Relaxed crystal structures

Cs2ZrAs2O6 (P-3m1), relaxed in r2SCAN:
{"group": "P-3m1", "cell": {"a": 5.729, "c": 7.247}, "sites": [["Cs", "2d", "1/3", "2/3", 0.3922], ["Zr", "1a", 0, 0, 0], ["As", "2d", "1/3", "2/3", 0.9323], ["O", "6i", 0.1727, 0.8273, 0.823]]}

K2ZrSb2O6 (R-3m), relaxed in r2SCAN:
{"group": "R-3m", "cell": {"a": 5.961, "c": 19.069}, "sites": [["K", "6c", 0, 0, 0.1834], ["Zr", "3a", 0, 0, 0], ["Sb", "6c", 0, 0, 0.3571], ["O", "18h", 0.1627, 0.8373, 0.0688]]}

Cs2Bi2ZrO6 (R-3m), relaxed in r2SCAN:
{"group": "R-3m", "cell": {"a": 6.173, "c": 21.006}, "sites": [["Cs", "6c", 0, 0, 0.1808], ["Zr", "3a", 0, 0, 0], ["Bi", "6c", 0, 0, 0.3498], ["O", "18h", 0.1593, 0.8407, 0.0612]]}

Cs2Bi2ZrO6 (R-3), relaxed in r2SCAN:
{"group": "R-3", "cell": {"a": 6.149, "c": 21.005}, "sites": [["Cs", "6c", 0, 0, 0.1807], ["Zr", "3a", 0, 0, 0], ["Bi", "6c", 0, 0, 0.3491], ["O", "18f", 0.2082, 0.8901, 0.0603]]}

Zr(HPO3)2 (P-3m1), relaxed in r2SCAN:
{"group": "P-3m1", "cell": {"a": 5.466, "c": 5.578}, "sites": [["H", "2d", "1/3", "2/3", 0.4574], ["Zr", "1a", 0, 0, 0], ["P", "2d", "1/3", "2/3", 0.7075], ["O", "6i", 0.1795, 0.8205, 0.7869]]}

ZrV2O6Cl2 (P-3m1), relaxed in r2SCAN:
{"group": "P-3m1", "cell": {"a": 5.739, "c": 6.97}, "sites": [["Cl", "2d", "1/3", "2/3", 0.4395], ["Zr", "1a", 0, 0, 0], ["V", "2d", "1/3", "2/3", 0.751], ["O", "6i", 0.174, 0.826, 0.8317]]}

ZrV2O6Br2 (P-3m1), relaxed in r2SCAN:
{"group": "P-3m1", "cell": {"a": 5.79, "c": 7.11}, "sites": [["Br", "2d", "1/3", "2/3", 0.4337], ["Zr", "1a", 0, 0, 0], ["V", "2d", "1/3", "2/3", 0.7602], ["O", "6i", 0.1745, 0.8255, 0.8378]]}

ZrNb2O6F2 (Cmm2), relaxed in r2SCAN:
{"group": "Cmm2", "cell": {"a": 20.575, "b": 3.966, "c": 4.086}, "sites": [["Zr", "2a", 0, 0, 0.01], ["Nb", "4d", 0.187, 0, 0.1328], ["F", "2b", 0, 0.5, -0.0783], ["F", "2a", 0, 0, 0.5099], ["O", "4d", 0.0958, 0, 0.0611], ["O", "4d", 0.2913, 0, 0.0793], ["O", "4d", 0.1873, 0, 0.5654]]}

ZrV2O6I2 (P-3m1), relaxed in r2SCAN:
{"group": "P-3m1", "cell": {"a": 5.697, "c": 11.52}, "sites": [["I", "2d", "1/3", "2/3", 0.6291], ["Zr", "1a", 0, 0, 0], ["V", "2d", "1/3", "2/3", 0.848], ["O", "6i", 0.1724, 0.8276, 0.8957]]}

ZrV2O6Br2 (P-3), relaxed in r2SCAN:
{"group": "P-3", "cell": {"a": 5.621, "c": 10.708}, "sites": [["Br", "2d", "1/3", "2/3", 0.6209], ["Zr", "1a", 0, 0, 0], ["V", "2d", "1/3", "2/3", 0.8356], ["O", "6g", 0.2204, 0.8746, 0.888]]}
